Relaxed crystal structures

Li3AuS2 (R-3c), relaxed in r2SCAN+rVV10:
{"group": "R-3c", "cell": {"a": 6.682, "c": 15.858}, "sites": [["Au", "6b", 0, 0, 0], ["S", "12c", 0, 0, 0.1449], ["Li", "18e", 0.2801, 0, 0.25]]}

K2LiAuS2 (Cccm), relaxed in r2SCAN+rVV10:
{"group": "Cccm", "cell": {"a": 6.548, "b": 14.455, "c": 6.274}, "sites": [["K", "8l", 0.188, 0.6225, 0], ["Li", "4a", 0, 0, 0.25], ["Au", "4e", 0.25, 0.25, 0], ["S", "8l", 0.2042, 0.0918, 0]]}

K3AuS2 (R-3c), relaxed in r2SCAN+rVV10:
{"group": "R-3c", "cell": {"a": 8.538, "c": 17.57}, "sites": [["Au", "6b", 0, 0, 0], ["S", "12c", 0, 0, 0.1317], ["K", "18e", 0.2839, 0, 0.25]]}

Li15AgS8 (F-43m), relaxed in r2SCAN+rVV10:
{"group": "F-43m", "cell": {"a": 11.421}, "sites": [["Ag", "4a", 0, 0, 0], ["Li", "4b", 0.5, 0.5, 0.5], ["Li", "4c", 0.25, 0.25, 0.25], ["Li", "4d", 0.75, 0.75, 0.75], ["Li", "24f", 0.2496, 0, 0], ["Li", "24g", -0.0003, 0.25, 0.25], ["S", "16e", 0.1292, 0.1292, 0.1292], ["S", "16e", 0.6251, 0.6251, 0.6251]]}

RbLi3S2 (C2/m), relaxed in r2SCAN:
{"group": "C2/m", "cell": {"a": 15.945, "b": 4.149, "c": 8.252, "beta": 114.62}, "sites": [["Rb", "4i", 0.1309, 0, 0.0453], ["Li", "4i", 0.0601, 0, 0.3915], ["Li", "4i", 0.0998, 0.5, 0.641], ["Li", "4i", 0.1878, 0.5, 0.4556], ["S", "4i", 0.0227, 0.5, 0.2688], ["S", "4i", 0.1955, 0, 0.6571]]}

CsLi3S2 (C2/m), relaxed in r2SCAN+rVV10:
{"group": "C2/m", "cell": {"a": 15.991, "b": 4.17, "c": 8.38, "beta": 112.57}, "sites": [["Cs", "4i", 0.1339, 0, 0.0428], ["Li", "4i", 0.0611, 0, 0.3915], ["Li", "4i", 0.0958, 0.5, 0.6311], ["Li", "4i", 0.1886, 0.5, 0.456], ["S", "4i", 0.0263, 0.5, 0.2756], ["S", "4i", 0.1908, 0, 0.6476]]}

Cs2Li6SeS3 (Cm), relaxed in r2SCAN+rVV10:
{"group": "Cm", "cell": {"a": 16.158, "b": 4.212, "c": 8.48, "beta": 112.55}, "sites": [["Cs", "2a", 0.1359, 0, 0.0428], ["Cs", "2a", 0.8644, 0, 0.9533], ["Li", "2a", 0.0645, 0, 0.4013], ["Li", "2a", 0.9391, 0, 0.6105], ["Li", "2a", 0.5972, 0, 0.6383], ["Li", "2a", 0.402, 0, 0.3745], ["Li", "2a", 0.6916, 0, 0.4631], ["Li", "2a", 0.3116, 0, 0.5485], ["Se", "2a", 0.5247, 0, 0.2656], ["S", "2a", 0.4738, 0, 0.7227], ["S", "2a", 0.1917, 0, 0.6521], ["S", "2a", 0.809, 0, 0.3594]]}

CsLi5S3 (Pnnm), relaxed in r2SCAN:
{"group": "Pnnm", "cell": {"a": 13.819, "b": 12.951, "c": 4.078}, "sites": [["Cs", "4g", 0.1081, 0.0995, 0], ["S", "4g", 0.1024, 0.8685, 0.5], ["S", "4g", 0.3865, 0.1021, 0.5], ["S", "4g", 0.1392, 0.3406, 0.5], ["Li", "4g", 0.3448, 0.2915, 0.5], ["Li", "4g", 0.4587, 0.1988, 0], ["Li", "4g", 0.2328, 0.3671, 0], ["Li", "4g", 0.3544, 0.0209, 0], ["Li", "4g", 0.0573, 0.4139, 0]]}

CsRbLi6S4 (Cm), relaxed in r2SCAN+rVV10:
{"group": "Cm", "cell": {"a": 15.931, "b": 4.152, "c": 8.274, "beta": 113.34}, "sites": [["Cs", "2a", 0.1335, 0, 0.042], ["Rb", "2a", 0.8693, 0, 0.9549], ["Li", "2a", 0.0586, 0, 0.3895], ["Li", "2a", 0.9375, 0, 0.607], ["Li", "2a", 0.5954, 0, 0.6341], ["Li", "2a", 0.4006, 0, 0.3621], ["Li", "2a", 0.6872, 0, 0.4547], ["Li", "2a", 0.3105, 0, 0.5431], ["S", "2a", 0.5223, 0, 0.2693], ["S", "2a", 0.4723, 0, 0.7264], ["S", "2a", 0.192, 0, 0.6516], ["S", "2a", 0.8066, 0, 0.3463]]}

Cs2NaLi5S4 (Cm), relaxed in r2SCAN:
{"group": "Cm", "cell": {"a": 16.82, "b": 4.223, "c": 8.74, "beta": 115.44}, "sites": [["Cs", "2a", 0.1339, 0, 0.0428], ["Cs", "2a", 0.8754, 0, 0.9351], ["Li", "2a", 0.072, 0, 0.3723], ["Li", "2a", 0.9389, 0, 0.5932], ["Na", "2a", 0.6119, 0, 0.6344], ["Li", "2a", 0.41, 0, 0.3447], ["Li", "2a", 0.6995, 0, 0.4389], ["Li", "2a", 0.3206, 0, 0.5141], ["S", "2a", 0.5303, 0, 0.2605], ["S", "2a", 0.4763, 0, 0.7103], ["S", "2a", 0.2102, 0, 0.6136], ["S", "2a", 0.8141, 0, 0.3296]]}

K2Li12S7 (P-6), relaxed in r2SCAN:
{"group": "P-6", "cell": {"a": 9.963, "c": 3.967}, "sites": [["K", "1c", "1/3", "2/3", 0], ["K", "1f", "2/3", "1/3", 0.5], ["S", "1a", 0, 0, 0], ["S", "3j", 0.4087, 0.3089, 0], ["S", "3k", 0.1054, 0.392, 0.5], ["Li", "3j", 0.4241, 0.0625, 0], ["Li", "3j", 0.1539, 0.2734, 0], ["Li", "3k", 0.3891, 0.4353, 0.5], ["Li", "3k", 0.21, 0.0962, 0.5]]}

Rb2Li12S7 (P-6), relaxed in r2SCAN+rVV10:
{"group": "P-6", "cell": {"a": 10.027, "c": 4.005}, "sites": [["Rb", "1c", "1/3", "2/3", 0], ["Rb", "1f", "2/3", "1/3", 0.5], ["S", "1a", 0, 0, 0], ["S", "3j", 0.4034, 0.3113, 0], ["S", "3k", 0.0971, 0.3855, 0.5], ["Li", "3j", 0.4228, 0.0639, 0], ["Li", "3j", 0.1491, 0.2713, 0], ["Li", "3k", 0.3878, 0.4348, 0.5], ["Li", "3k", 0.208, 0.0988, 0.5]]}

CsKLi12S7 (P-6), relaxed in r2SCAN:
{"group": "P-6", "cell": {"a": 10.117, "c": 4.028}, "sites": [["Cs", "1c", "1/3", "2/3", 0], ["K", "1f", "2/3", "1/3", 0.5], ["S", "1a", 0, 0, 0], ["S", "3j", 0.412, 0.3166, 0], ["S", "3k", 0.0895, 0.3741, 0.5], ["Li", "3j", 0.419, 0.0705, 0], ["Li", "3j", 0.152, 0.2704, 0], ["Li", "3k", 0.4029, 0.438, 0.5], ["Li", "3k", 0.2042, 0.0988, 0.5]]}

KNaLi12S7 (P-6), relaxed in r2SCAN+rVV10:
{"group": "P-6", "cell": {"a": 9.843, "c": 3.901}, "sites": [["K", "1c", "1/3", "2/3", 0], ["Na", "1f", "2/3", "1/3", 0.5], ["S", "1a", 0, 0, 0], ["S", "3j", 0.4193, 0.3092, 0], ["S", "3k", 0.1102, 0.392, 0.5], ["Li", "3j", 0.4238, 0.0645, 0], ["Li", "3j", 0.1598, 0.2751, 0], ["Li", "3k", 0.3963, 0.4376, 0.5], ["Li", "3k", 0.2106, 0.0954, 0.5]]}

KNaLi12S7 (P4/nmm), relaxed in r2SCAN+rVV10:
{"group": "P4/nmm", "origin": 2, "cell": {"a": 4.041, "c": 41.998}, "sites": [["Na", "2c", 0.25, 0.25, 0.9773], ["K", "2c", 0.25, 0.25, 0.5258], ["S", "2c", 0.25, 0.25, 0.0435], ["S", "2c", 0.25, 0.25, 0.8896], ["S", "2c", 0.25, 0.25, 0.1777], ["S", "2c", 0.25, 0.25, 0.755], ["S", "2c", 0.25, 0.25, 0.3122], ["S", "2c", 0.25, 0.25, 0.6205], ["S", "2c", 0.25, 0.25, 0.4464], ["Li", "4f", 0.75, 0.25, 0.077], ["Li", "4f", 0.75, 0.25, 0.144], ["Li", "4f", 0.75, 0.25, 0.2113], ["Li", "4f", 0.75, 0.25, 0.2786], ["Li", "4f", 0.75, 0.25, 0.3459], ["Li", "4f", 0.75, 0.25, 0.4128]]}

KNaLi12S7 (I4mm), relaxed in r2SCAN+rVV10:
{"group": "I4mm", "cell": {"a": 4.044, "c": 42.166}, "sites": [["K", "2a", 0, 0, 0.2269], ["Na", "2a", 0, 0, 0.778], ["S", "2a", 0, 0, 0.0003], ["S", "2a", 0, 0, 0.5673], ["S", "2a", 0, 0, 0.4333], ["S", "2a", 0, 0, 0.1343], ["S", "2a", 0, 0, 0.8663], ["S", "2a", 0, 0, 0.7011], ["S", "2a", 0, 0, 0.2997], ["Li", "4b", 0, 0.5, 0.0341], ["Li", "4b", 0, 0.5, 0.9671], ["Li", "4b", 0, 0.5, 0.1011], ["Li", "4b", 0, 0.5, 0.9], ["Li", "4b", 0, 0.5, 0.1678], ["Li", "4b", 0, 0.5, 0.8334]]}
